Relaxed crystal structures

Pd2Te (Fm-3m), relaxed in r2SCAN:
{"group": "Fm-3m", "cell": {"a": 6.228}, "sites": [["Pd", "8c", 0.25, 0.25, 0.25], ["Te", "4a", 0, 0, 0]]}

PdTe (R3m), relaxed in r2SCAN:
{"group": "R3m", "cell": {"a": 11.194, "c": 3.769}, "sites": [["Pd", "9b", 0.9152, 0.0848, 0.476], ["Te", "9b", 0.1132, 0.8868, -0.0116]]}

PdTe (P4/nmm), relaxed in r2SCAN:
{"group": "P4/nmm", "origin": 1, "cell": {"a": 3.99, "c": 5.804}, "sites": [["Pd", "2a", 0, 0, 0], ["Te", "2c", 0, 0.5, 0.3119]]}

Pd2Te (P4/nmm), relaxed in r2SCAN:
{"group": "P4/nmm", "origin": 1, "cell": {"a": 4.108, "c": 6.605}, "sites": [["Pd", "2a", 0, 0, 0], ["Pd", "2c", 0, 0.5, 0.3041], ["Te", "2c", 0, 0.5, 0.7156]]}

Pd7Te4 (P-43m), relaxed in r2SCAN:
{"group": "P-43m", "cell": {"a": 6.176}, "sites": [["Pd", "1b", 0.5, 0.5, 0.5], ["Pd", "3c", 0, 0.5, 0.5], ["Pd", "3d", 0.5, 0, 0], ["Te", "4e", 0.2446, 0.2446, 0.2446]]}

PdTe (Fm-3m), relaxed in PBEsol:
{"group": "Fm-3m", "cell": {"a": 5.506}, "sites": [["Pd", "4a", 0, 0, 0], ["Te", "4b", 0.5, 0.5, 0.5]]}

PdTe (Fm-3m), relaxed in r2SCAN:
{"group": "Fm-3m", "cell": {"a": 5.569}, "sites": [["Pd", "4a", 0, 0, 0], ["Te", "4b", 0.5, 0.5, 0.5]]}

PdTe (P63/mmc), relaxed in PBEsol:
{"group": "P6_3/mmc", "cell": {"a": 4.029, "c": 17.849}, "sites": [["Pd", "2a", 0, 0, 0], ["Pd", "4f", "1/3", "2/3", 0.8301], ["Te", "2b", 0, 0, 0.25], ["Te", "4f", "1/3", "2/3", 0.0839]]}

Pd4Te3 (Pm-3m), relaxed in PBEsol:
{"group": "Pm-3m", "cell": {"a": 5.381}, "sites": [["Pd", "1a", 0, 0, 0], ["Pd", "3c", 0, 0.5, 0.5], ["Te", "3d", 0.5, 0, 0]]}

Pd3Te4 (Pm-3m), relaxed in PBEsol:
{"group": "Pm-3m", "cell": {"a": 5.446}, "sites": [["Te", "1a", 0, 0, 0], ["Te", "3c", 0, 0.5, 0.5], ["Pd", "3d", 0.5, 0, 0]]}
